Relaxed structures from a DFT study of one Ag atom on free-standing pristine monolayer h-BN, at 4% biaxial tension

They can include metastable forms and reference structures, such as a clean host or a free molecule. Learned potentials proposed many of the starting structures, and made any amorphous part.

A slab (AgB36N36, net moment 1 μB), relaxed in r2SCAN+rVV10:
73
Lattice="15.5963 0 0 -7.7981 13.5068 0 0 0 14" pbc="T T F"
N 1.282 0.765 5.673
N 3.881 0.761 5.68
N 6.481 0.761 5.682
N 9.08 0.761 5.682
N 11.678 0.761 5.682
N 14.278 0.761 5.68
B -0.021 1.515 5.678
B 2.584 1.515 5.678
B 5.182 1.512 5.682
B 7.78 1.512 5.683
B 10.379 1.512 5.683
B 12.977 1.512 5.682
N -0.019 3.013 5.679
N 2.582 3.013 5.68
N 5.181 3.012 5.682
N 7.78 3.012 5.683
N 10.379 3.012 5.683
N 12.978 3.012 5.682
B -1.319 3.763 5.682
B 1.281 3.763 5.681
B 3.882 3.763 5.682
B 6.481 3.763 5.683
B 9.08 3.762 5.683
B 11.678 3.763 5.683
N -1.318 5.263 5.682
N 1.281 5.263 5.681
N 3.881 5.263 5.682
N 6.48 5.263 5.682
N 9.08 5.263 5.683
N 11.679 5.263 5.682
B -2.618 6.013 5.683
B -0.018 6.014 5.682
B 2.581 6.014 5.682
B 5.181 6.013 5.683
B 7.78 6.013 5.683
B 10.379 6.013 5.683
N -2.618 7.514 5.682
N -0.018 7.514 5.682
N 2.581 7.514 5.682
N 5.18 7.514 5.682
N 7.78 7.514 5.682
N 10.379 7.514 5.682
B -3.917 8.263 5.682
B -1.318 8.264 5.682
B 1.281 8.265 5.682
B 3.881 8.264 5.682
B 6.48 8.263 5.682
B 9.08 8.263 5.683
N -3.917 9.764 5.68
N -1.318 9.765 5.682
N 1.281 9.765 5.682
N 3.881 9.765 5.682
N 6.48 9.764 5.68
N 9.08 9.765 5.681
B -5.215 10.511 5.679
B -2.617 10.515 5.681
B -0.018 10.516 5.682
B 2.581 10.516 5.682
B 5.18 10.515 5.681
B 7.778 10.511 5.679
N -5.213 12.014 5.674
N -2.616 12.017 5.68
N -0.018 12.017 5.682
N 2.581 12.017 5.682
N 5.179 12.017 5.68
N 7.776 12.014 5.673
B -6.516 12.767 5.695
B -3.913 12.768 5.679
B -1.317 12.767 5.682
B 1.281 12.767 5.683
B 3.879 12.767 5.682
B 6.475 12.768 5.678
Ag -6.572 12.756 8.327

A slab (AgB36N36, net moment 1 μB), relaxed in r2SCAN+rVV10:
73
Lattice="15.5963 0 0 -7.7981 13.5068 0 0 0 14" pbc="T T F"
N 1.302 0.747 5.68
N 3.899 0.75 5.688
N 6.497 0.75 5.691
N 9.096 0.75 5.691
N 11.695 0.75 5.688
N 14.291 0.747 5.68
B -0.001 1.5 5.702
B 2.603 1.501 5.686
B 5.199 1.501 5.691
B 7.797 1.5 5.692
B 10.395 1.501 5.691
B 12.991 1.501 5.686
N -0.001 3.006 5.68
N 2.599 3.001 5.688
N 5.198 3.001 5.691
N 7.797 3.001 5.691
N 10.396 3.001 5.691
N 12.995 3.001 5.688
B -1.305 3.755 5.686
B 1.302 3.755 5.686
B 3.899 3.752 5.691
B 6.497 3.752 5.692
B 9.096 3.752 5.692
B 11.694 3.752 5.691
N -1.302 5.253 5.688
N 1.299 5.253 5.688
N 3.898 5.252 5.691
N 6.497 5.252 5.691
N 9.096 5.252 5.691
N 11.695 5.252 5.691
B -2.602 6.003 5.69
B -0.001 6.003 5.689
B 2.599 6.003 5.69
B 5.198 6.003 5.692
B 7.797 6.002 5.692
B 10.395 6.003 5.692
N -2.601 7.503 5.691
N -0.001 7.503 5.69
N 2.598 7.503 5.691
N 5.198 7.503 5.691
N 7.797 7.503 5.692
N 10.396 7.503 5.691
B -3.901 8.253 5.691
B -1.301 8.254 5.691
B 1.298 8.254 5.691
B 3.898 8.253 5.692
B 6.497 8.253 5.692
B 9.096 8.253 5.692
N -3.9 9.754 5.691
N -1.301 9.754 5.691
N 1.298 9.754 5.691
N 3.898 9.754 5.691
N 6.497 9.754 5.691
N 9.096 9.754 5.691
B -5.2 10.503 5.691
B -2.601 10.504 5.691
B -0.001 10.505 5.691
B 2.598 10.504 5.691
B 5.197 10.503 5.691
B 7.797 10.503 5.691
N -5.2 12.004 5.688
N -2.601 12.005 5.691
N -0.001 12.005 5.691
N 2.598 12.005 5.691
N 5.197 12.004 5.688
N 7.797 12.005 5.689
B -6.498 12.751 5.687
B -3.9 12.755 5.69
B -1.301 12.756 5.691
B 1.298 12.756 5.691
B 3.897 12.755 5.69
B 6.495 12.751 5.687
Ag 0.001 1.542 8.32

A slab (AgB36N36, net moment 1 μB), relaxed in r2SCAN+rVV10:
73
Lattice="15.5963 0 0 -7.7981 13.5068 0 0 0 14" pbc="T T F"
N 1.297 0.752 5.683
N 3.896 0.752 5.685
N 6.495 0.752 5.685
N 9.094 0.752 5.685
N 11.693 0.752 5.682
N 14.294 0.756 5.676
B 0.001 1.506 5.681
B 2.598 1.503 5.685
B 5.196 1.503 5.685
B 7.794 1.503 5.686
B 10.392 1.503 5.685
B 12.99 1.506 5.681
N -0.002 3.004 5.682
N 2.597 3.003 5.684
N 5.196 3.003 5.685
N 7.795 3.003 5.685
N 10.394 3.003 5.685
N 12.993 3.004 5.682
B -1.303 3.754 5.684
B 1.298 3.755 5.685
B 3.897 3.753 5.685
B 6.495 3.753 5.686
B 9.094 3.754 5.686
B 11.693 3.754 5.685
N -1.303 5.254 5.684
N 1.297 5.254 5.685
N 3.896 5.254 5.685
N 6.495 5.254 5.685
N 9.094 5.254 5.685
N 11.694 5.254 5.685
B -2.603 6.005 5.685
B -0.003 6.005 5.685
B 2.596 6.004 5.685
B 5.196 6.004 5.685
B 7.795 6.004 5.685
B 10.394 6.004 5.685
N -2.603 7.505 5.685
N -0.003 7.505 5.685
N 2.596 7.505 5.685
N 5.196 7.505 5.685
N 7.795 7.505 5.685
N 10.394 7.505 5.685
B -3.902 8.255 5.685
B -1.303 8.256 5.685
B 1.296 8.255 5.685
B 3.896 8.254 5.685
B 6.495 8.254 5.685
B 9.095 8.254 5.684
N -3.902 9.756 5.684
N -1.303 9.756 5.685
N 1.297 9.756 5.684
N 3.895 9.755 5.682
N 6.495 9.755 5.683
N 9.095 9.755 5.682
B -5.201 10.506 5.684
B -2.602 10.507 5.685
B -0.003 10.507 5.685
B 2.595 10.506 5.684
B 5.194 10.501 5.681
B 7.796 10.503 5.682
N -5.201 12.008 5.682
N -2.602 12.008 5.685
N -0.003 12.008 5.685
N 2.595 12.008 5.682
N 5.192 12.005 5.676
N 7.799 12.005 5.677
B -6.498 12.758 5.682
B -3.901 12.758 5.684
B -1.303 12.758 5.685
B 1.295 12.758 5.685
B 3.891 12.759 5.681
B 6.497 12.756 5.697
Ag 6.303 12.902 8.324

A slab (AgB36N36, net moment 1 μB), relaxed in r2SCAN+rVV10:
73
Lattice="15.5963 0 0 -7.7981 13.5068 0 0 0 14" pbc="T T F"
N 1.298 0.75 5.674
N 3.9 0.751 5.677
N 6.498 0.751 5.683
N 9.097 0.751 5.684
N 11.695 0.751 5.683
N 14.294 0.751 5.677
B -0.01 1.506 5.679
B 2.607 1.506 5.679
B 5.2 1.502 5.682
B 7.798 1.501 5.684
B 10.395 1.501 5.684
B 12.993 1.502 5.682
N -0.003 3.003 5.677
N 2.599 3.003 5.677
N 5.198 3.002 5.682
N 7.797 3.002 5.684
N 10.396 3.002 5.684
N 12.995 3.002 5.682
B -1.304 3.754 5.682
B 1.298 3.754 5.681
B 3.9 3.754 5.682
B 6.498 3.753 5.684
B 9.097 3.752 5.684
B 11.695 3.753 5.684
N -1.302 5.253 5.683
N 1.298 5.252 5.682
N 3.898 5.253 5.683
N 6.498 5.253 5.684
N 9.097 5.253 5.684
N 11.696 5.253 5.684
B -2.601 6.003 5.684
B -0.002 6.003 5.684
B 2.598 6.003 5.684
B 5.198 6.003 5.684
B 7.797 6.003 5.684
B 10.396 6.003 5.684
N -2.601 7.504 5.684
N -0.001 7.504 5.684
N 2.598 7.504 5.684
N 5.198 7.504 5.684
N 7.797 7.503 5.684
N 10.396 7.503 5.684
B -3.9 8.253 5.684
B -1.301 8.254 5.684
B 1.298 8.254 5.684
B 3.898 8.254 5.684
B 6.497 8.253 5.684
B 9.097 8.253 5.684
N -3.9 9.754 5.683
N -1.301 9.755 5.684
N 1.298 9.755 5.684
N 3.898 9.755 5.684
N 6.497 9.754 5.683
N 9.097 9.754 5.682
B -5.2 10.502 5.682
B -2.601 10.505 5.684
B -0.001 10.505 5.684
B 2.598 10.505 5.684
B 5.197 10.505 5.684
B 7.796 10.502 5.682
N -5.2 12.004 5.677
N -2.601 12.006 5.682
N -0.001 12.006 5.684
N 2.598 12.006 5.684
N 5.198 12.006 5.682
N 7.796 12.004 5.677
B -6.5 12.746 5.679
B -3.899 12.756 5.681
B -1.3 12.757 5.684
B 1.298 12.757 5.684
B 3.897 12.757 5.684
B 6.496 12.756 5.681
Ag 1.296 0.755 8.326

A slab (AgB36N36, net moment 1 μB), relaxed in r2SCAN+rVV10:
73
Lattice="15.5963 0 0 -7.7981 13.5068 0 0 0 14" pbc="T T F"
N 1.302 0.748 5.676
N 14.293 0.749 5.676
N 3.9 0.75 5.681
N 6.499 0.75 5.685
N 9.097 0.75 5.685
N 11.696 0.75 5.683
B -0.006 1.504 5.692
B 2.607 1.503 5.68
B 5.201 1.501 5.684
B 7.798 1.501 5.685
B 10.396 1.501 5.685
B 12.993 1.502 5.682
N -0.001 3.004 5.676
N 2.6 3.002 5.681
N 5.199 3.001 5.684
N 7.798 3.001 5.685
N 10.397 3.001 5.685
N 12.996 3.002 5.683
B -1.303 3.754 5.682
B 1.3 3.754 5.681
B 3.901 3.753 5.684
B 6.499 3.752 5.685
B 9.097 3.752 5.685
B 11.695 3.752 5.685
N -1.301 5.253 5.683
N 1.3 5.252 5.683
N 3.899 5.252 5.684
N 6.498 5.252 5.685
N 9.097 5.252 5.685
N 11.696 5.252 5.685
B -2.601 6.003 5.685
B -0.001 6.003 5.684
B 2.6 6.003 5.685
B 5.199 6.003 5.685
B 7.798 6.002 5.685
B 10.397 6.003 5.685
N -2.6 7.503 5.685
N -0.001 7.503 5.685
N 2.599 7.503 5.685
N 5.199 7.503 5.685
N 7.798 7.503 5.685
N 10.397 7.503 5.685
B -3.9 8.253 5.685
B -1.3 8.254 5.685
B 1.299 8.254 5.685
B 3.899 8.254 5.685
B 6.498 8.253 5.685
B 9.097 8.253 5.685
N -3.899 9.754 5.685
N -1.3 9.754 5.685
N 1.299 9.754 5.685
N 3.899 9.754 5.685
N 6.498 9.754 5.684
N 9.097 9.754 5.684
B -5.199 10.502 5.684
B -2.6 10.504 5.685
B 0 10.505 5.685
B 2.599 10.505 5.685
B 5.198 10.504 5.685
B 7.798 10.502 5.684
N -5.199 12.004 5.681
N -2.6 12.006 5.685
N -0.001 12.006 5.685
N 2.599 12.006 5.684
N 5.198 12.005 5.683
N 7.798 12.004 5.681
B -6.498 12.748 5.68
B -3.898 12.755 5.684
B -1.3 12.756 5.685
B 1.299 12.756 5.685
B 3.898 12.756 5.684
B 6.496 12.754 5.681
Ag 0.585 1.167 8.324

A slab (AgB36N36, net moment 1 μB), relaxed in r2SCAN+rVV10:
73
Lattice="15.5963 0 0 -7.7981 13.5068 0 0 0 14" pbc="T T F"
Ag 7.238 12.371 5.677
N 1.303 0.766 8.319
N 3.902 0.766 8.315
N 6.501 0.766 8.314
N 9.099 0.766 8.314
N 11.698 0.766 8.315
N 14.297 0.769 8.322
B 0.003 1.518 8.318
B 2.604 1.518 8.315
B 5.202 1.517 8.314
B 7.8 1.516 8.314
B 10.398 1.517 8.314
B 12.996 1.519 8.316
N 0.002 3.017 8.316
N 2.602 3.017 8.315
N 5.201 3.017 8.314
N 7.8 3.017 8.314
N 10.399 3.017 8.314
N 12.998 3.018 8.316
B -1.298 3.768 8.315
B 1.302 3.768 8.314
B 3.902 3.767 8.314
B 6.501 3.767 8.314
B 9.099 3.767 8.314
B 11.698 3.768 8.314
N -1.298 5.268 8.314
N 1.302 5.268 8.314
N 3.901 5.268 8.314
N 6.5 5.268 8.314
N 9.1 5.268 8.314
N 11.699 5.268 8.314
B -2.598 6.018 8.314
B 0.002 6.018 8.314
B 2.601 6.018 8.314
B 5.201 6.018 8.314
B 7.8 6.017 8.314
B 10.399 6.018 8.314
N -2.598 7.519 8.314
N 0.002 7.519 8.314
N 2.601 7.519 8.314
N 5.201 7.518 8.315
N 7.8 7.518 8.315
N 10.4 7.518 8.314
B -3.897 8.269 8.314
B -1.298 8.269 8.314
B 1.302 8.269 8.314
B 3.901 8.269 8.314
B 6.5 8.267 8.315
B 9.1 8.267 8.315
N -3.897 9.77 8.315
N -1.298 9.77 8.314
N 1.302 9.77 8.315
N 3.901 9.77 8.316
N 6.5 9.769 8.319
N 9.1 9.769 8.318
B -5.196 10.52 8.316
B -2.597 10.521 8.314
B 0.002 10.521 8.314
B 2.601 10.521 8.315
B 5.199 10.519 8.318
B 7.801 10.511 8.32
N -5.195 12.022 8.318
N -2.597 12.022 8.315
N 0.002 12.021 8.314
N 2.6 12.022 8.316
N 5.198 12.021 8.322
N 7.803 12.02 8.323
B -6.488 12.775 8.32
B -3.895 12.773 8.315
B -1.297 12.772 8.314
B 1.301 12.772 8.314
B 3.897 12.773 8.316
B 6.493 12.776 8.31
